Relaxed structures from a DFT study of As on Ga's site in GaAs (F-43m)

They can include metastable forms, forms that only their symmetry keeps from distorting, and reference structures, such as a clean host or a free molecule. Many lattices were held, and may come from another functional. Learned potentials proposed many of the starting structures, and made any amorphous part.

A supercell with the defect (109 As and 107 Ga atoms), relaxed in r2SCAN:
216
Lattice="0 0 -17.0037 17.0042 0 0 0 -17.0043 0" pbc="T T T"
Ga 14.157 -14.157 -16.984
As 0.016 -0.016 -16.988
As 7.085 -15.586 -15.586
As 12.746 -15.588 -15.582
As 9.917 -12.752 -15.586
As 4.273 -12.731 -15.583
As 15.588 -12.746 -15.582
As 1.418 -9.917 -15.586
As 7.089 -9.912 -15.584
As 12.751 -9.917 -15.586
As 4.25 -7.084 -15.587
As 9.912 -7.09 -15.584
As 15.586 -7.085 -15.586
As 7.084 -4.25 -15.587
As 12.731 -4.273 -15.583
As 1.413 -4.246 -15.591
As 4.246 -1.413 -15.591
As 9.917 -1.418 -15.586
As 1.496 -15.469 -15.508
As 15.469 -1.496 -15.507
Ga 2.849 -16.996 -14.155
Ga 5.672 -14.168 -14.167
Ga 11.331 -14.168 -14.166
Ga 2.837 -11.332 -14.167
Ga 8.502 -11.334 -14.168
Ga 14.168 -11.331 -14.166
Ga 0 -8.501 -14.168
Ga 5.668 -8.499 -14.168
Ga 11.334 -8.502 -14.168
Ga 2.831 -5.664 -14.173
Ga 8.499 -5.668 -14.168
Ga 14.168 -5.672 -14.167
Ga 5.664 -2.831 -14.172
Ga 11.332 -2.837 -14.167
Ga 16.995 -2.849 -14.155
Ga 8.501 0.001 -14.168
Ga 14.133 -17 -14.134
Ga 17 -14.133 -14.135
As 15.586 -15.586 -12.751
As 7.087 -12.752 -12.75
As 12.752 -12.752 -12.752
As 4.253 -9.916 -12.751
As 9.919 -9.919 -12.751
As 1.417 -7.084 -12.754
As 7.084 -7.084 -12.752
As 12.752 -7.087 -12.75
As 9.916 -4.253 -12.751
As 4.249 -4.249 -12.755
As 1.413 -1.413 -12.758
As 7.084 -1.417 -12.754
As 4.263 -15.585 -12.741
As 9.917 -15.587 -12.75
As 1.421 -12.731 -12.731
As 15.587 -9.917 -12.75
As 15.585 -4.263 -12.741
As 12.731 -1.421 -12.731
Ga 2.837 -14.168 -11.332
Ga 8.503 -14.169 -11.333
Ga 14.169 -14.169 -11.332
Ga 0.002 -11.323 -11.321
Ga 5.669 -11.335 -11.335
Ga 11.336 -11.336 -11.333
Ga 2.836 -8.499 -11.336
Ga 8.502 -8.502 -11.335
Ga 14.169 -8.503 -11.333
Ga -0.001 -5.677 -11.327
Ga 5.667 -5.667 -11.337
Ga 11.335 -5.669 -11.335
Ga 2.831 -2.831 -11.34
Ga 8.499 -2.836 -11.336
Ga 14.168 -2.837 -11.332
Ga 0 0.001 -11.333
Ga 5.677 0.001 -11.327
Ga 11.323 -0.002 -11.321
As 1.417 -15.586 -9.919
As 7.09 -15.586 -9.914
As 12.751 -15.586 -9.917
As 4.254 -12.752 -9.917
As 9.92 -12.753 -9.917
As 15.586 -12.752 -9.917
As 1.42 -9.912 -9.915
As 7.086 -9.919 -9.918
As 12.753 -9.92 -9.917
As 4.252 -7.084 -9.92
As 9.919 -7.086 -9.918
As 15.586 -7.09 -9.914
As 1.417 -4.25 -9.92
As 7.084 -4.252 -9.92
As 12.752 -4.254 -9.917
As 4.25 -1.417 -9.92
As 9.912 -1.42 -9.915
As 15.586 -1.417 -9.919
Ga 0 -14.169 -8.502
Ga 5.671 -14.169 -8.501
Ga 11.338 -14.17 -8.499
Ga 2.836 -11.334 -8.502
Ga 8.504 -11.336 -8.501
Ga 14.17 -11.338 -8.499
Ga 0.001 -8.505 -8.499
Ga 5.669 -8.502 -8.502
Ga 11.336 -8.503 -8.501
Ga 2.836 -5.668 -8.505
Ga 8.502 -5.669 -8.502
Ga 14.169 -5.671 -8.501
Ga 0 -2.836 -8.503
Ga 5.668 -2.836 -8.505
Ga 11.334 -2.836 -8.502
Ga 2.836 0 -8.503
Ga 8.505 -0.001 -8.499
Ga 14.169 0 -8.502
As 4.254 -15.587 -7.087
As 9.919 -15.587 -7.085
As 15.587 -15.587 -7.086
As 1.418 -12.752 -7.087
As 7.087 -12.753 -7.084
As 12.754 -12.754 -7.082
As 4.253 -9.919 -7.085
As 9.92 -9.92 -7.084
As 15.587 -9.919 -7.085
As 1.42 -7.09 -7.092
As 7.086 -7.086 -7.085
As 12.753 -7.087 -7.084
As 4.253 -4.253 -7.088
As 9.919 -4.253 -7.085
As 15.587 -4.254 -7.087
As 1.418 -1.418 -7.087
As 7.089 -1.42 -7.092
As 12.751 -1.418 -7.087
Ga 2.838 -14.168 -5.673
Ga 8.505 -14.17 -5.666
Ga 14.173 -14.173 -5.666
Ga 0.002 -11.333 -5.671
Ga 5.671 -11.336 -5.668
Ga 11.338 -11.338 -5.666
Ga 2.836 -8.502 -5.67
Ga 8.503 -8.504 -5.668
Ga 14.17 -8.505 -5.666
Ga 0.002 -5.683 -5.681
Ga 5.669 -5.669 -5.669
Ga 11.336 -5.671 -5.668
Ga 2.837 -2.837 -5.673
Ga 8.502 -2.836 -5.67
Ga 14.168 -2.838 -5.673
Ga 0.002 -0.001 -5.673
Ga 5.683 -0.002 -5.681
Ga 11.333 -0.002 -5.671
As 1.421 -15.588 -4.258
As 7.087 -15.586 -4.253
As 12.751 -15.59 -4.254
As 4.252 -12.752 -4.252
As 15.59 -12.751 -4.254
As 1.418 -9.917 -4.253
As 7.087 -9.92 -4.251
As 4.254 -7.087 -4.252
As 9.92 -7.087 -4.251
As 15.586 -7.087 -4.253
As 1.421 -4.273 -4.273
As 7.087 -4.254 -4.252
As 12.752 -4.252 -4.252
As 4.273 -1.421 -4.274
As 9.917 -1.418 -4.253
As 15.588 -1.421 -4.258
As 9.922 -12.754 -4.25
As 12.754 -9.922 -4.25
Ga 2.869 -17 -2.871
Ga 17 -2.869 -2.871
Ga 0.02 -14.157 -2.847
Ga 5.672 -14.169 -2.836
Ga 11.338 -14.173 -2.832
Ga 2.838 -11.331 -2.836
Ga 8.505 -11.338 -2.834
Ga 14.173 -11.338 -2.832
Ga 0 -8.502 -2.835
Ga 5.671 -8.503 -2.835
Ga 11.338 -8.505 -2.834
Ga 2.837 -5.672 -2.837
Ga 8.503 -5.671 -2.835
Ga 14.169 -5.672 -2.836
Ga 5.672 -2.837 -2.836
Ga 11.331 -2.838 -2.836
Ga 8.502 0 -2.835
Ga 14.157 -0.02 -2.847
As 15.536 -15.536 -1.469
As 1.496 -1.496 -1.535
As 4.253 -15.586 -1.418
As 9.918 -15.587 -1.417
As 7.087 -12.751 -1.418
As 12.751 -12.751 -1.414
As 1.421 -12.746 -1.416
As 4.254 -9.917 -1.417
As 9.919 -9.919 -1.418
As 15.587 -9.918 -1.417
As 1.417 -7.085 -1.418
As 7.09 -7.09 -1.419
As 12.751 -7.087 -1.418
As 4.263 -4.263 -1.419
As 9.917 -4.254 -1.417
As 15.586 -4.253 -1.418
As 7.085 -1.417 -1.418
As 12.746 -1.421 -1.416
Ga 8.502 -14.169 0
Ga 2.869 -14.133 -0.004
Ga 0.001 -11.331 0.001
Ga 5.683 -11.323 0.002
Ga 11.333 -11.333 0.001
Ga 2.836 -8.501 -0.001
Ga 8.505 -8.505 0.001
Ga 14.169 -8.502 0
Ga -0.001 -5.671 -0.001
Ga 5.677 -5.677 -0.001
Ga 11.323 -5.683 0.002
Ga 14.133 -2.869 -0.004
Ga 2.849 -2.849 -0.009
Ga 8.501 -2.836 -0.001
Ga 5.671 0.001 -0.001
Ga 11.331 -0.002 0.001
